Relaxed point defects in MgZnSe2 (Pmn21)

Each is one defect in a periodic cell, named by the atoms that it adds and removes. Nearby atoms may have rearranged, and its site needn't be the most stable one. Unless it was free, the lattice is the bulk crystal's, which may come from another functional.

Cu in place of one Zn atom (CuMg24Se48Zn23, charge -1), relaxed in r2SCAN+rVV10:
96
Lattice="0 8.203 -11.565 0 -8.203 -11.565 -12.239 8.203 0" pbc="T T T"
Se -4.071 3.15 -21.596
Zn -6.108 3.125 -20.216
Zn -1.99 3.125 -20.226
Mg -10.207 7.134 -20.233
Se -6.119 1.081 -18.854
Se -2.044 1.081 -18.844
Se -10.196 9.279 -18.841
Se -10.199 5.066 -18.711
Se -6.118 5.065 -18.709
Zn 0 -3.125 -17.309
Mg -4.079 1.076 -17.336
Mg -0.002 1.067 -17.334
Zn -8.158 5.082 -17.314
Zn -4.07 5.087 -17.319
Mg -8.159 9.276 -17.336
Se -4.079 -1.075 -15.958
Se -0.001 -1.083 -15.955
Se -8.16 7.125 -15.958
Se -4.083 7.127 -15.957
Se 0.001 -5.057 -15.81
Se -8.153 3.138 -15.825
Se -4.079 3.145 -15.818
Se -0.001 3.144 -15.821
Mg -6.117 -1.078 -14.443
Mg -2.038 -1.107 -14.421
Zn -6.122 3.129 -14.427
Zn -2.038 3.12 -14.423
Zn -10.191 3.18 -14.398
Mg -10.201 7.095 -14.421
Mg -6.124 7.124 -14.441
Mg -2.037 7.143 -14.445
Zn -10.202 11.323 -14.425
Se -10.201 1.091 -13.078
Se -6.119 1.083 -13.068
Se -2.035 1.082 -13.073
Se -10.203 9.285 -13.074
Se -6.12 9.286 -13.068
Se -2.02 -3.132 -12.904
Se -10.219 5.071 -12.903
Se -6.112 5.061 -12.922
Se -2.038 5.068 -12.931
Se -10.202 13.27 -12.933
Zn -4.042 -3.121 -11.564
Cu -0.002 -3.11 -11.551
Mg -8.17 1.09 -11.558
Mg -4.071 1.069 -11.556
Zn -8.196 5.079 -11.565
Mg -8.168 9.27 -11.557
Mg -4.069 9.295 -11.558
Mg 0 -7.064 -11.542
Mg 0.001 1.046 -11.533
Zn -4.077 5.081 -11.533
Zn 0 5.087 -11.535
Zn -8.163 13.281 -11.536
Se -8.162 -1.077 -10.182
Se -4.081 -1.081 -10.179
Se 0 -1.085 -10.201
Se -8.159 7.12 -10.18
Se -4.077 7.129 -10.18
Se 0 7.139 -10.196
Se -0.001 -5.015 -10.05
Se -8.169 3.148 -10.031
Se -4.078 3.14 -10.032
Se 0 3.147 -10.04
Se -8.163 11.341 -10.034
Mg -6.116 -1.075 -8.671
Mg -2.001 -1.076 -8.7
Zn -10.251 3.116 -8.66
Zn -6.132 3.126 -8.65
Mg -10.237 7.125 -8.7
Mg -6.125 7.129 -8.671
Mg -2.031 7.136 -8.667
Zn -2.034 3.117 -8.639
Zn -10.205 11.321 -8.639
Se -6.121 1.081 -7.289
Se -2.042 1.075 -7.286
Se -10.197 9.278 -7.287
Se -2.041 -3.132 -7.145
Se -10.199 5.067 -7.148
Se -6.121 5.065 -7.144
Se -2.041 5.066 -7.146
Zn 0 -3.117 -5.762
Mg -4.079 1.077 -5.776
Mg 0.001 1.09 -5.773
Zn -8.17 5.08 -5.758
Mg -8.161 9.278 -5.776
Zn -4.082 5.085 -5.748
Se 0 -1.074 -4.4
Se -8.157 7.122 -4.395
Se -8.161 3.142 -4.254
Se -4.088 3.139 -4.26
Zn -6.118 3.129 -2.862
Mg -10.201 7.142 -2.881
Zn -2.049 3.182 -2.837
Se -2.038 1.094 -1.514
Se -6.126 5.062 -1.357

P in place of one Se atom (Mg12PSe23Zn12, charge +3), relaxed in r2SCAN+rVV10:
48
Lattice="0 8.203 -5.7825 0 8.203 5.7825 12.239 0 0" pbc="T T T"
Se 12.201 7.303 -4.462
Se 3.993 7.038 -4.252
Se 8.134 7.128 -4.338
Mg 1.875 7.086 -2.879
Mg 6.111 7.064 -2.864
Mg 10.194 7.174 -2.909
Zn 6.513 11.385 -2.52
Zn 9.736 11.407 -2.51
Zn 2.315 11.185 -2.268
Se 6.073 9.273 -1.559
Se 2.159 4.735 -1.527
Se 10.177 9.319 -1.518
Se 6.21 4.981 -1.376
Se 10.217 5.135 -1.32
Se 1.976 9.091 -1.311
Se 6.106 13.347 -1.289
Se 10.199 13.362 -1.29
Se 2.007 13.254 -1.24
Mg 0.192 1.091 -0.323
Zn 4.209 5.1 -0.112
Mg 3.988 0.873 -0.012
Mg 8.12 9.282 0.023
Mg 8.134 1.058 0.095
Zn 8.174 5.218 0.055
Mg 4.128 9.146 0.064
Mg 12.115 9.408 0.092
Zn 4.085 13.274 0.108
Zn 8.155 13.313 0.129
P 1.126 3.567 0.198
Zn 12.208 13.357 0.152
Zn 11.943 5.379 0.322
Se 3.158 3.119 1.251
Se 4.114 6.963 1.346
Se 8.112 7.185 1.429
Se 4.222 11.26 1.443
Se 8.135 3.216 1.509
Se 8.205 11.336 1.547
Se 12.123 7.32 1.553
Se 12.233 11.417 1.601
Zn 2.169 11.018 2.657
Mg 2.047 6.863 2.757
Mg 6.09 7.177 2.939
Zn 6.186 11.231 2.929
Mg 10.059 7.261 3.028
Zn 10.194 11.356 2.98
Se 2.206 9.022 4.009
Se 6.095 9.282 4.384
Se 10.171 9.399 4.391

P in place of one Se atom (Mg12PSe23Zn12, atomic moments summing to 0.5 μB), loosely relaxed in r2SCAN+rVV10:
48
Lattice="0 8.203 -5.7825 0 8.203 5.7825 12.239 0 0" pbc="T T T"
Se 0 7.08 -4.394
Se 4.064 7.098 -4.431
Se 8.174 7.104 -4.418
Zn 2.026 11.272 -2.999
Zn 10.239 11.297 -2.995
Mg 2.042 7.101 -2.881
Mg 6.117 7.117 -2.918
Mg 10.201 7.112 -2.87
Zn 6.121 11.315 -2.857
Se 2.039 9.28 -1.547
Se 6.111 9.264 -1.519
Se 10.183 9.292 -1.542
Se 6.124 5.072 -1.373
Se 2.016 13.218 -1.422
Se 10.207 13.231 -1.406
Se 6.115 13.259 -1.367
Se 2.02 5.062 -1.337
Se 10.224 5.062 -1.332
Mg 4.097 1.068 -0.009
Mg 8.16 1.074 0.004
Zn 4.078 5.085 0.009
Zn 8.167 5.086 0.019
Mg 4.065 9.272 -0.008
Mg 8.16 9.274 -0.007
Mg 12.229 9.308 -0.039
Zn 4.066 13.251 0.002
Zn 8.169 13.263 0.008
Zn 12.233 13.257 0.004
Mg 0.028 1.08 0.116
Zn 0.009 5.076 0.162
Se 4.071 7.123 1.383
Se 8.176 7.128 1.389
Se 0 7.194 1.387
Se 4.114 3.135 1.501
Se 8.129 3.141 1.514
Se 4.069 11.331 1.526
Se 8.167 11.335 1.529
Se 12.237 11.34 1.528
P 12.233 3.244 1.578
Mg 2.03 7.145 2.91
Mg 6.122 7.121 2.883
Mg 10.215 7.153 2.922
Zn 2.031 11.34 2.927
Zn 6.121 11.333 2.909
Zn 10.206 11.339 2.933
Se 2.025 9.304 4.305
Se 6.13 9.279 4.254
Se 10.24 9.314 4.325

P in place of one Se atom (Mg12PSe23Zn12, charge +2, atomic moments summing to 0.6 μB), loosely relaxed in r2SCAN+rVV10:
48
Lattice="0 8.203 -5.7825 0 8.203 5.7825 12.239 0 0" pbc="T T T"
Se 0.044 7.063 -4.394
Se 4.051 7.063 -4.383
Se 8.14 7.144 -4.343
Zn 2.253 10.81 -3.149
Mg 10.21 7.152 -2.888
Zn 10.126 11.555 -2.858
Mg 2.038 6.913 -2.826
Mg 6.111 7.144 -2.837
Zn 6.188 11.265 -2.837
Se 1.361 12.93 -2.003
Se 10.259 9.418 -1.664
Se 2.109 9.097 -1.514
Se 6.164 9.28 -1.473
Se 6.119 5.049 -1.372
Se 6.109 13.251 -1.404
Se 10.217 5.105 -1.319
Se 9.993 13.435 -1.343
Se 1.988 4.92 -1.21
Mg 4.201 0.963 -0.078
Mg 0.012 9.413 -0.116
Mg 0.131 0.978 0.024
Zn 4.119 5.036 0.035
Zn 8.144 5.161 0.02
Mg 4.139 9.204 0.027
Mg 8.245 9.344 -0.036
Zn 11.976 13.283 0.003
Mg 8.214 1.094 0.076
Zn 12.171 5.269 0.105
Zn 8.054 13.311 0.117
Zn 4.549 13.201 0.361
Se 8.171 7.201 1.346
Se 12.117 7.332 1.343
Se 4.247 3.024 1.437
Se 4.059 7.049 1.407
Se 8.178 3.216 1.507
Se 0.005 11.387 1.507
Se 4.073 11.244 1.595
Se 8.19 11.353 1.555
P 0.18 3.685 2.064
Mg 1.941 7.138 2.766
Mg 6.14 7.13 2.856
Mg 10.132 7.318 2.949
Zn 1.998 11.289 2.947
Zn 10.223 11.388 2.94
Zn 6.173 11.279 2.964
Se 2.102 9.211 4.265
Se 6.246 9.232 4.264
Se 10.3 9.426 4.406

P in place of one Se atom (Mg24PSe47Zn24, charge -1), relaxed in r2SCAN+rVV10:
96
Lattice="0 8.203 -11.565 0 -8.203 -11.565 -12.239 8.203 0" pbc="T T T"
Se -4.068 3.139 -21.579
Zn -1.881 3.122 -20.312
Zn -6.105 3.123 -20.219
Mg -10.213 7.154 -20.225
Se -6.128 1.081 -18.852
Se -2.055 1.09 -18.847
Se -10.185 9.295 -18.846
Se -10.2 5.067 -18.713
Se -6.124 5.059 -18.706
Mg -0.001 1.077 -17.366
Zn -0.001 -3.124 -17.316
Mg -4.077 1.076 -17.343
Zn -8.163 5.08 -17.315
Zn -4.067 5.078 -17.322
Mg -8.163 9.278 -17.343
Se -4.083 -1.076 -15.954
Se -0.001 -1.075 -15.967
Se -8.158 7.124 -15.956
Se -4.086 7.12 -15.958
Se -0.002 -5.065 -15.821
Se -8.167 3.137 -15.82
Se -4.087 3.139 -15.811
Se -0.001 3.14 -15.82
Mg -2.039 7.128 -14.452
Mg -6.121 -1.076 -14.438
Mg -2.036 -1.088 -14.441
Zn -10.205 3.128 -14.407
Zn -6.129 3.123 -14.426
Zn -2.039 3.12 -14.427
Mg -10.204 7.116 -14.442
Mg -6.121 7.126 -14.439
Zn -10.201 11.328 -14.429
Se -10.199 1.069 -13.083
Se -6.125 1.081 -13.062
Se -2.043 1.079 -13.071
Se -10.197 9.284 -13.074
Se -6.115 9.283 -13.063
Se -2.034 -3.134 -12.92
Se -10.205 5.068 -12.924
Se -6.122 5.06 -12.921
Se -2.044 5.061 -12.928
Se -10.198 13.266 -12.928
Mg -4.081 1.069 -11.551
Mg 0 1.065 -11.552
Mg -8.161 9.271 -11.552
Mg 0 -7.059 -11.518
Zn -4.062 -3.146 -11.53
Mg -8.179 1.095 -11.548
Zn -8.179 5.057 -11.531
Zn -4.083 5.081 -11.529
Zn -0.002 5.086 -11.532
Mg -4.062 9.297 -11.549
Zn -8.158 13.283 -11.531
Zn 0.001 -3.274 -11.424
Se -8.163 -1.077 -10.178
Se -4.076 -1.087 -10.176
Se -0.001 -1.081 -10.2
Se -8.164 7.117 -10.177
Se -4.077 7.127 -10.177
Se -0.001 7.117 -10.191
P -0.001 -5.093 -10.05
Se -8.174 3.139 -10.014
Se -4.077 3.138 -10.03
Se -0.001 3.138 -10.04
Se -8.164 11.34 -10.032
Mg -6.118 -1.078 -8.667
Mg -2.017 -1.103 -8.668
Zn -10.362 3.123 -8.744
Zn -6.138 3.126 -8.655
Mg -10.223 7.101 -8.669
Mg -6.123 7.126 -8.667
Mg -2.027 7.152 -8.659
Zn -2.037 3.12 -8.639
Zn -10.204 11.326 -8.642
Se -6.113 1.081 -7.288
Se -2.039 1.071 -7.292
Se -10.201 9.276 -7.294
Se -2.05 -3.159 -7.142
Se -10.19 5.046 -7.143
Se -6.115 5.06 -7.141
Se -2.042 5.066 -7.146
Zn -0.001 -3.125 -5.778
Mg -4.075 1.07 -5.773
Mg 0 1.072 -5.774
Zn -8.172 5.077 -5.76
Mg -8.166 9.272 -5.773
Zn -4.078 5.083 -5.746
Se -0.001 -1.087 -4.402
Se -8.155 7.118 -4.393
Se -4.074 3.137 -4.254
Se -8.154 3.139 -4.249
Zn -6.113 3.122 -2.861
Mg -10.201 7.129 -2.887
Zn -2.038 3.13 -2.839
Se -2.041 1.069 -1.518
Se -6.118 5.06 -1.357

P in place of one Se atom (Mg24PSe47Zn24, charge +1), relaxed in r2SCAN+rVV10:
96
Lattice="0 8.203 -11.565 0 -8.203 -11.565 -12.239 8.203 0" pbc="T T T"
Se -4.086 3.174 -21.592
Zn -6.126 3.141 -20.203
Zn -2.053 3.232 -20.19
Mg -10.211 6.986 -20.223
Se -6.129 1.091 -18.856
Se -2.07 1.152 -18.867
Se -10.195 9.123 -18.828
Se -10.238 4.971 -18.675
Se -6.213 5.078 -18.7
Mg -0.042 1.078 -17.358
Zn -0.032 -3.128 -17.296
Mg -4.091 1.111 -17.336
Zn -8.218 5.055 -17.286
Mg -8.14 9.216 -17.341
Zn -4.246 5.162 -17.245
Se -4.092 -1.064 -15.971
Se -0.026 -1.07 -15.969
Se -0.029 3.176 -15.873
Se -8.18 7.098 -15.928
Se -4.083 7.191 -15.879
Se -0.03 -5.075 -15.805
Se -8.201 3.107 -15.806
Se -4.13 3.185 -15.825
Mg -6.12 -1.077 -14.452
Zn -2.078 3.202 -14.471
Mg -2.057 -1.056 -14.436
Zn -10.237 3.144 -14.418
Zn -6.152 3.135 -14.431
Mg -10.237 7.134 -14.436
Mg -6.142 7.137 -14.409
Mg -2 7.219 -14.411
Zn -10.261 11.381 -14.429
Se -10.225 1.098 -13.05
Se -6.102 1.075 -13.119
Se -2.079 1.152 -13.149
Se -10.204 9.326 -13.11
Se -6.119 9.282 -13.026
Se -2.032 -3.11 -12.883
Se -10.253 5.071 -12.901
Se -6.138 5.057 -12.916
Se -2.048 5.122 -12.938
Se -10.227 13.291 -12.917
Mg -0.043 1.249 -11.661
Mg -8.122 0.999 -11.624
Mg -4.078 1.109 -11.588
Zn -8.194 5.072 -11.572
Zn -4.096 -3.1 -11.536
Zn -4.09 5.11 -11.542
Zn -0.031 5.148 -11.531
Mg -8.189 9.265 -11.549
Mg -4.064 9.305 -11.528
Zn -8.174 13.252 -11.537
Zn -0.017 -3.026 -11.422
Mg -12.141 1.179 -11.405
Se -0.151 -0.862 -10.292
Se -8.196 -1.111 -10.191
Se -4.144 -1.041 -10.215
Se -8.207 7.088 -10.176
Se -4.103 7.14 -10.174
Se -8.076 3.067 -10.117
Se -4.073 3.162 -10.055
Se -0.021 7.185 -10.142
Se -0.012 3.215 -10.034
Se -8.172 11.325 -10.03
P -12.176 3.63 -9.637
Zn -10.099 2.626 -8.924
Mg -10.358 7.129 -8.84
Mg -6.156 -1.084 -8.677
Mg -2.12 -0.98 -8.691
Zn -6.083 3.057 -8.651
Mg -6.153 7.159 -8.68
Zn -2.049 3.163 -8.649
Mg -2.078 7.183 -8.644
Zn -10.216 11.265 -8.648
Se -10.979 4.741 -7.872
Se -6.108 1.061 -7.276
Se -2.067 1.141 -7.276
Se -10.229 9.192 -7.32
Se -6.069 5.051 -7.186
Se -2.041 5.096 -7.152
Se -2.306 -3.028 -7.148
Zn -0.296 -3.141 -5.827
Mg -0.019 1.087 -5.79
Mg -8.183 9.286 -5.817
Mg -4.081 1.103 -5.738
Zn -4.028 5.089 -5.735
Zn -7.668 5.051 -5.432
Se -0.007 -1.113 -4.466
Se -8.2 7.124 -4.404
Se -8.179 3.081 -4.234
Se -4.073 3.163 -4.215
Mg -10.261 7.125 -2.876
Zn -6.101 3.097 -2.816
Zn -2.032 3.163 -2.807
Se -1.945 1.165 -1.379
Se -6.143 5.059 -1.37

Ge in place of one Se atom (GeMg12Se23Zn12), loosely relaxed in r2SCAN+rVV10:
48
Lattice="0 8.203 -5.7825 0 8.203 5.7825 12.239 0 0" pbc="T T T"
Se 0.004 7.349 -4.481
Se 4.111 7.175 -4.372
Se 8.118 7.193 -4.366
Mg 10.217 7.212 -2.955
Mg 2.021 7.191 -2.946
Zn 6.117 11.341 -2.877
Mg 6.113 7.149 -2.831
Zn 2.025 11.408 -2.832
Zn 10.18 11.461 -2.805
Se 2.113 5.055 -1.525
Se 10.119 5.077 -1.534
Se 2.034 9.283 -1.483
Se 6.12 9.307 -1.501
Se 10.215 9.305 -1.492
Se 6.114 5.053 -1.355
Se 6.122 13.287 -1.364
Se 2.109 13.268 -1.197
Se 10.127 13.307 -1.178
Zn 12.227 4.62 -0.437
Mg 0.014 1.394 -0.139
Mg 4.07 1.087 -0.012
Mg 8.171 1.102 -0.008
Zn 4.066 5.043 0.024
Zn 8.167 5.057 0.016
Mg 0.002 9.184 0.005
Mg 4.089 9.251 0.002
Mg 8.158 9.261 -0.009
Zn 4.155 13.324 0.107
Zn 8.078 13.34 0.12
Zn 0.004 13.368 0.082
Se 0.006 6.491 1.449
Se 4.062 7.093 1.375
Se 8.192 7.105 1.369
Se 4.076 3.129 1.547
Se 8.156 3.149 1.547
Se 4.148 11.316 1.498
Se 8.09 11.321 1.495
Se 12.236 11.302 1.495
Ge 12.217 3.623 1.771
Zn 2.098 11.293 2.802
Zn 10.137 11.304 2.805
Mg 2.055 6.993 2.937
Mg 10.198 7.016 2.938
Mg 6.128 7.123 2.871
Zn 6.12 11.303 2.952
Se 2.058 9.261 4.179
Se 10.189 9.28 4.192
Se 6.123 9.261 4.274

Ge in place of one Se atom (GeMg12Se23Zn12, charge +2), relaxed in r2SCAN+rVV10:
48
Lattice="0 8.203 -5.7825 0 8.203 5.7825 12.239 0 0" pbc="T T T"
Se 4.084 7.145 -4.415
Se 12.212 7.029 -4.324
Se 8.204 7.109 -4.303
Mg 2.061 7.174 -2.932
Mg 6.114 7.16 -2.903
Zn 9.912 11.632 -2.928
Mg 10.216 7.157 -2.752
Zn 6.052 11.366 -2.787
Zn 2.384 11.327 -2.533
Se 10.222 9.481 -1.68
Se 2.252 5.07 -1.532
Se 1.985 9.254 -1.47
Se 6.08 9.306 -1.533
Se 6.187 5.072 -1.446
Se 6.095 13.319 -1.36
Se 1.979 13.3 -1.299
Se 10.126 13.365 -1.267
Se 10.302 5.005 -1.178
Mg 12.213 0.749 -0.127
Zn 4.223 5.205 -0.085
Mg 8.187 9.364 -0.087
Mg 4.099 1.025 -0.045
Zn 8.119 5.139 -0.003
Mg 4.087 9.225 0.013
Mg 12.122 9.204 -0.017
Zn 4.089 13.309 0.049
Mg 8.079 1.04 0.094
Zn 12.161 13.176 0.091
Zn 8.089 13.301 0.112
Zn 1.459 3.767 0.314
Ge 11.446 4.483 1.022
Se 8.175 7.2 1.311
Se 3.932 3.173 1.419
Se 12.153 6.906 1.4
Se 4.058 7.105 1.406
Se 7.936 3.192 1.479
Se 4.144 11.315 1.453
Se 12.224 11.238 1.558
Se 8.212 11.343 1.553
Zn 2.118 11.335 2.775
Mg 2.008 7.104 2.888
Mg 6.15 7.158 2.856
Zn 6.153 11.299 2.883
Mg 10.11 7.197 2.957
Zn 10.214 11.333 2.981
Se 2.018 9.333 4.264
Se 6.126 9.285 4.257
Se 10.133 9.332 4.371

Ge in place of one Se atom (GeMg12Se23Zn12, charge +4), relaxed in r2SCAN+rVV10:
48
Lattice="0 8.203 -5.7825 0 8.203 5.7825 12.239 0 0" pbc="T T T"
Se 4.097 7.095 -4.5
Se 8.138 7.094 -4.495
Se 12.238 7.083 -4.327
Mg 2.135 7.07 -2.953
Mg 10.102 7.067 -2.95
Zn 6.12 11.237 -2.956
Mg 6.116 7.094 -2.935
Zn 2.648 11.192 -2.532
Zn 9.591 11.2 -2.537
Se 6.115 9.25 -1.596
Se 2.021 9.183 -1.5
Se 10.207 9.186 -1.504
Se 6.12 13.208 -1.493
Se 1.889 13.264 -1.475
Se 10.344 13.266 -1.471
Se 2.116 5.03 -1.4
Se 6.118 5.028 -1.434
Se 10.125 5.027 -1.397
Zn 0.001 5.459 -0.492
Mg 0 0.695 -0.244
Mg 4.131 1.041 -0.057
Mg 8.11 1.037 -0.056
Zn 4.155 5.093 -0.001
Zn 8.082 5.095 -0.004
Mg 4.138 9.21 -0.03
Mg 8.092 9.21 -0.03
Mg 12.231 9.338 -0.013
Zn 4.361 13.236 0.141
Zn 7.88 13.236 0.14
Zn 12.237 13.236 0.216
Se 4.13 7.089 1.33
Se 8.118 7.088 1.33
Se 4.111 3.116 1.437
Se 8.126 3.116 1.431
Se 0.006 6.963 1.462
Se 4.07 11.285 1.466
Se 8.167 11.284 1.465
Se 0 11.282 1.569
Ge 12.236 4.604 2.618
Mg 6.123 7.144 2.874
Mg 2.208 7.244 2.868
Mg 10.04 7.244 2.868
Zn 2.069 11.328 2.862
Zn 6.12 11.298 2.867
Zn 10.169 11.327 2.862
Se 6.121 9.284 4.203
Se 2.065 9.33 4.263
Se 10.174 9.33 4.263

Ge in place of one Se atom (GeMg12Se23Zn12, charge +3, atomic moments summing to 0.5 μB), relaxed in r2SCAN+rVV10:
48
Lattice="0 8.203 -5.7825 0 8.203 5.7825 12.239 0 0" pbc="T T T"
Se 12.235 6.944 -4.362
Se 4.122 7.167 -4.402
Se 8.113 7.161 -4.406
Ge 12.031 10.126 -3.21
Mg 10.118 6.91 -2.962
Mg 2.101 7.032 -2.964
Mg 6.121 7.14 -2.861
Zn 6.179 11.399 -2.875
Zn 2.668 11.507 -2.589
Zn 9.864 11.51 -2.644
Se 1.794 9.375 -1.717
Se 10.268 9.169 -1.604
Se 6.057 9.344 -1.569
Se 2.088 5.041 -1.36
Se 6.139 5.059 -1.39
Se 6.119 13.327 -1.407
Se 10.165 4.955 -1.334
Se 2.062 13.362 -1.314
Se 10.174 13.365 -1.269
Zn 0.003 5.472 -0.333
Mg 12.228 0.703 -0.153
Mg 4.123 1.062 -0.03
Mg 8.137 1.061 -0.032
Zn 8.109 5.112 0.039
Zn 4.147 5.158 0
Mg 8.03 9.345 0.002
Mg 4.111 9.357 0.028
Zn 0.008 13.14 0.011
Zn 4.151 13.347 0.055
Zn 8.073 13.335 0.061
Mg 12.185 9.212 0.161
Se 4.068 7.19 1.306
Se 8.165 7.174 1.298
Se 4.191 3.175 1.438
Se 0.008 7.035 1.445
Se 8.179 3.138 1.492
Se 0.005 11.292 1.548
Se 4.06 11.392 1.514
Se 8.158 11.373 1.506
Mg 6.125 7.181 2.835
Mg 10.125 7.134 2.87
Mg 2.114 7.18 2.883
Zn 2.045 11.316 2.904
Zn 6.117 11.326 2.898
Zn 10.187 11.276 2.874
Se 6.126 9.302 4.228
Se 2.05 9.311 4.296
Se 10.186 9.272 4.262

Ge in place of one Se atom (GeMg12Se23Zn12, charge -1, atomic moments summing to 0.5 μB), relaxed in r2SCAN+rVV10:
48
Lattice="0 8.203 -5.7825 0 8.203 5.7825 12.239 0 0" pbc="T T T"
Se 0.001 7.138 -4.39
Se 4.073 7.103 -4.388
Se 8.168 7.104 -4.388
Mg 6.12 7.125 -2.886
Zn 2.039 11.367 -2.918
Zn 10.201 11.372 -2.919
Mg 2.025 7.107 -2.848
Mg 10.215 7.11 -2.847
Zn 6.119 11.304 -2.838
Se 2.083 9.328 -1.587
Se 10.145 9.333 -1.59
Se 6.116 9.256 -1.476
Se 2.069 5.004 -1.398
Se 10.182 5.015 -1.388
Se 6.124 5.068 -1.361
Se 6.12 13.267 -1.365
Se 2.043 13.239 -1.326
Se 10.197 13.247 -1.33
Mg 12.231 9.379 -0.115
Mg 0 1.085 0.007
Mg 4.079 1.064 0.025
Mg 8.153 1.066 0.029
Zn 4.069 5.092 0.018
Zn 8.178 5.097 0.022
Mg 4.041 9.224 0.02
Mg 8.191 9.229 0.019
Zn 4.085 13.264 0.03
Zn 8.156 13.266 0.029
Zn 0.016 5.166 0.063
Zn -0.001 13.292 0.061
Ge 12.234 7.222 1.179
Se 4.001 7.095 1.436
Se 8.234 7.103 1.437
Se 0.001 3.129 1.5
Se 4.105 3.147 1.521
Se 8.133 3.15 1.522
Se 4.103 11.308 1.515
Se 8.14 11.312 1.518
Se 12.236 11.361 1.526
Mg 6.117 7.118 2.86
Zn 2.053 11.296 2.888
Zn 6.121 11.308 2.937
Zn 10.187 11.308 2.898
Mg 1.848 7.111 2.963
Mg 10.384 7.129 2.965
Se 2.055 9.29 4.3
Se 6.117 9.257 4.283
Se 10.179 9.301 4.309

Ge in place of one Se atom (GeMg24Se47Zn24, charge -2), relaxed in r2SCAN+rVV10:
96
Lattice="0 8.203 -11.565 0 -8.203 -11.565 -12.239 8.203 0" pbc="T T T"
Se -4.122 3.134 -21.596
Zn -6.148 3.12 -20.265
Zn -1.887 3.105 -20.326
Mg -10.223 7.168 -20.255
Se -2.088 1.055 -18.83
Se -10.152 9.262 -18.83
Se -10.21 5.069 -18.739
Se -6.141 5.059 -18.749
Mg -4.112 1.063 -17.36
Mg -0.001 1.065 -17.411
Zn -4.088 5.09 -17.354
Mg -8.128 9.265 -17.36
Zn -0.001 -3.123 -17.329
Zn -8.168 5.073 -17.35
Se -4.112 -1.087 -15.982
Se -0.001 -1.077 -15.986
Se -8.128 7.113 -15.985
Se -4.116 7.121 -15.982
Se -8.156 3.133 -15.852
Se -0.002 3.128 -15.865
Se -0.001 -5.064 -15.838
Se -4.104 3.139 -15.846
Mg -2.056 -1.086 -14.492
Zn -2.046 3.114 -14.481
Mg -10.183 7.121 -14.495
Mg -2.053 7.098 -14.51
Zn -10.197 11.321 -14.481
Mg -6.119 -1.079 -14.433
Zn -10.193 3.141 -14.428
Zn -6.127 3.121 -14.436
Mg -6.122 7.123 -14.435
Se -10.17 1.042 -13.171
Se -6.126 1.082 -13.068
Se -2.046 1.078 -13.117
Se -10.195 9.284 -13.118
Se -6.114 9.284 -13.068
Se -2.072 -3.114 -12.979
Se -2.03 5.047 -12.968
Se -10.169 5.092 -12.981
Se -10.21 13.253 -12.969
Se -6.103 5.054 -12.93
Mg -0.001 -7.135 -11.636
Mg -8.205 1.107 -11.569
Mg -4.069 1.058 -11.576
Mg -0.001 1.075 -11.597
Zn -8.179 5.04 -11.55
Zn -4.057 5.08 -11.555
Mg -8.174 9.263 -11.577
Mg -4.037 9.307 -11.569
Zn -8.183 13.28 -11.557
Zn 0.001 -3.285 -11.464
Zn -4.062 -3.167 -11.549
Zn 0 5.06 -11.544
Se -8.175 -1.077 -10.21
Se -4.073 -1.096 -10.203
Se 0.001 -1.043 -10.243
Se -8.168 7.109 -10.203
Se -4.066 7.127 -10.207
Se 0 7.083 -10.229
Ge -12.236 3.031 -10.112
Se -4.032 3.132 -10.064
Se -0.001 3.118 -10.06
Se -8.209 11.336 -10.064
Se -8.118 3.137 -10.032
Zn -10.351 3.113 -8.756
Mg -6.123 -1.08 -8.705
Mg -2.002 -1.132 -8.707
Zn -6.093 3.121 -8.7
Mg -10.237 7.075 -8.704
Mg -6.119 7.122 -8.703
Mg -2.016 7.163 -8.689
Zn -2.02 3.105 -8.646
Zn -10.223 11.315 -8.645
Se -6.094 1.076 -7.326
Se -2.033 1.051 -7.314
Se -10.208 9.258 -7.313
Se -6.146 9.278 -7.327
Se -6.101 5.058 -7.181
Se -2.031 5.065 -7.174
Se -2.074 -3.152 -7.143
Se -10.165 5.054 -7.139
Zn -0.002 -3.132 -5.822
Mg -4.069 1.066 -5.8
Mg -0.001 1.071 -5.79
Zn -8.151 5.083 -5.782
Zn -4.073 5.08 -5.785
Mg -8.171 9.268 -5.801
Se -0.001 -1.094 -4.433
Se -8.123 7.12 -4.417
Se -8.136 3.135 -4.277
Se -4.084 3.136 -4.288
Zn -6.111 3.119 -2.871
Zn -2.048 3.139 -2.861
Mg -10.187 7.102 -2.946
Se -2.071 1.039 -1.605
Se -6.136 5.053 -1.366
